Relaxed structures from a DFT study of N on O's site next to interstitial Cu in Al2O3 (R-3c)

They can include metastable forms and reference structures, such as a clean host or a free molecule. Learned potentials proposed many of the starting structures, and made any amorphous part.

A periodic cell (Al76CuNO113), relaxed in r2SCAN:
191
Lattice="4.7594 10.9914 -4.332 7.1392 -9.6175 -4.332 -11.8986 -1.3739 -4.332" pbc="T T T"
O -0.747 -1.476 -11.908
O 1.647 0.119 -11.915
O -0.923 1.368 -11.912
Al -0.001 0 -11.073
Al -0.013 -2.737 -10.587
Al -2.383 1.367 -10.595
Al 2.38 1.373 -10.588
O -3.832 -4.121 -9.751
O 0.91 -4.118 -9.757
O 5.483 -1.257 -9.751
O -4.038 1.252 -9.761
O 5.489 1.267 -9.75
O -1.636 2.866 -9.789
O -3.851 4.087 -9.827
O 0.933 4.122 -9.763
O -1.638 5.4 -9.844
O -1.65 -5.382 -9.747
O -1.655 -2.855 -9.746
O 3.091 -2.862 -9.719
O -4.033 -1.267 -9.748
O 0.722 -1.257 -9.744
O -1.464 0.006 -9.74
O 3.296 0.006 -9.739
O 0.728 1.263 -9.748
O 3.112 2.859 -9.748
Al -4.743 -5.494 -8.912
Al -0.004 -5.492 -8.905
Al -2.384 -1.375 -8.905
Al 2.376 -1.372 -8.903
Al 7.133 -1.374 -8.912
Al -4.769 2.734 -8.912
Al 0.014 2.749 -8.915
Al 4.758 2.743 -8.905
Al -2.396 6.864 -8.901
Al -2.39 4.178 -8.664
Al -4.749 -8.257 -8.421
Al -2.377 -4.119 -8.424
Al 2.361 -4.116 -8.423
Al -4.767 -0.008 -8.424
Al -0.001 0 -8.422
Al 4.759 -0.006 -8.428
Al 9.513 -0.003 -8.422
Al 2.388 4.12 -8.424
Al -4.755 8.256 -8.431
N -3.144 5.651 -7.651
O -0.923 -9.604 -7.578
O -3.107 -8.355 -7.581
O -5.474 -6.761 -7.614
O -0.732 -6.757 -7.581
O -3.293 -5.497 -7.587
O 1.443 -5.491 -7.557
O -5.475 -4.227 -7.596
O -0.732 -4.229 -7.582
O -3.109 -2.642 -7.58
O 1.643 -2.635 -7.573
O 6.417 -2.63 -7.562
O -5.684 -1.377 -7.58
O -0.924 -1.373 -7.579
O 3.837 -1.374 -7.578
O 8.597 -1.373 -7.581
O -3.116 -0.134 -7.582
O 1.649 -0.113 -7.58
O 6.409 -0.11 -7.585
O -5.512 1.467 -7.578
O -0.729 1.49 -7.579
O 4.037 1.481 -7.582
O 8.786 1.483 -7.583
O -3.322 2.649 -7.64
O 1.482 2.733 -7.585
O 6.215 2.747 -7.579
O -5.499 3.987 -7.569
O -0.642 4.019 -7.629
O 4.034 4.009 -7.58
O 8.79 4.001 -7.606
O -7.872 5.609 -7.583
O 1.675 5.611 -7.581
O -5.722 6.911 -7.587
O -0.88 6.889 -7.574
O -3.112 8.197 -7.591
O 4.017 -4.239 -7.524
Al -7.133 -6.867 -6.845
Al -2.382 1.332 -6.751
Al -4.79 5.541 -6.804
Al -2.374 -6.873 -6.741
Al 2.367 -6.872 -6.728
Al -4.762 -2.749 -6.738
Al -0.003 -2.747 -6.738
Al 4.76 -2.736 -6.731
Al 9.521 -2.744 -6.739
Al -7.158 1.361 -6.741
Al 2.393 1.364 -6.743
Al 7.135 1.37 -6.742
Al 0.035 5.525 -6.742
Al 4.761 5.495 -6.738
Al -2.377 9.634 -6.741
Cu -2.512 4.246 -6.51
Al 2.38 -9.619 -6.257
Al -4.737 -5.489 -6.278
Al -0.002 -5.493 -6.255
Al -7.14 -1.38 -6.253
Al -2.383 -1.389 -6.256
Al 2.376 -1.375 -6.257
Al 7.141 -1.373 -6.259
Al 0.035 2.743 -6.265
Al 4.759 2.746 -6.257
Al -9.515 2.751 -6.257
Al -2.413 6.883 -6.296
Al 2.398 6.877 -6.255
Al 7.133 6.881 -6.262
Al -4.802 2.718 -6.246
Al 4.76 -5.497 -6.146
O -8.803 -3.981 -5.455
O 3.1 -8.137 -5.412
O 0.917 -6.872 -5.411
O 5.689 -6.879 -5.391
O -1.646 -5.606 -5.414
O 3.098 -5.609 -5.393
O 7.878 -5.611 -5.416
O -4.021 -4.011 -5.421
O 0.723 -4.006 -5.415
O 5.494 -4.002 -5.395
O -6.216 -2.752 -5.417
O -1.457 -2.75 -5.414
O 3.301 -2.741 -5.414
O -8.796 -1.472 -5.424
O -4.031 -1.487 -5.414
O 0.726 -1.483 -5.415
O 5.489 -1.481 -5.415
O -6.415 0.108 -5.413
O -1.652 0.105 -5.418
O 3.109 0.11 -5.418
O -8.605 1.372 -5.418
O -3.833 1.367 -5.411
O 0.928 1.369 -5.417
O 5.678 1.37 -5.417
O -6.435 2.626 -5.41
O -1.62 2.629 -5.376
O 3.111 2.634 -5.415
O 0.735 4.236 -5.412
O 5.485 4.23 -5.416
O 3.307 5.496 -5.413
O 0.756 6.767 -5.407
O 5.494 6.76 -5.406
O 3.113 8.361 -5.415
O 0.921 9.617 -5.416
O -4.105 4.151 -5.27
O -1.42 5.555 -5.316
Al 4.753 -8.258 -4.574
Al -2.377 -4.123 -4.572
Al 2.367 -4.109 -4.574
Al -9.516 0.001 -4.572
Al -4.765 -0.006 -4.572
Al 0.004 -0.001 -4.575
Al 4.756 0.002 -4.573
Al 2.385 4.12 -4.575
Al 4.758 8.255 -4.573
Al -2.367 4.11 -4.327
Al 2.364 -6.872 -4.086
Al -4.755 -2.745 -4.09
Al -0.004 -2.744 -4.091
Al 4.766 -2.733 -4.089
Al -7.143 1.377 -4.09
Al -2.38 1.352 -4.083
Al 2.379 1.373 -4.094
Al 0.021 5.51 -4.075
Al 4.756 5.494 -4.087
O 1.641 -5.379 -3.254
O 3.832 -4.113 -3.277
O -3.098 -2.856 -3.252
O 1.644 -2.855 -3.257
O -5.483 -1.253 -3.25
O -0.732 -1.259 -3.253
O 4.03 -1.257 -3.255
O 1.455 0.002 -3.255
O -5.487 1.269 -3.253
O 4.024 1.258 -3.252
O 1.65 2.857 -3.253
O -0.914 -4.118 -3.244
O -3.301 -0.004 -3.247
O -0.728 1.263 -3.245
O -3.087 2.832 -3.182
O -0.904 4.132 -3.191
O 3.833 4.119 -3.25
O 1.659 5.385 -3.245
Al -2.379 -1.376 -2.407
Al 2.377 -1.369 -2.413
Al 0.015 2.738 -2.394
Al -0.003 -0.002 -1.926
O 0.912 -1.364 -1.088
O -1.655 -0.111 -1.087
O 0.729 1.483 -1.083
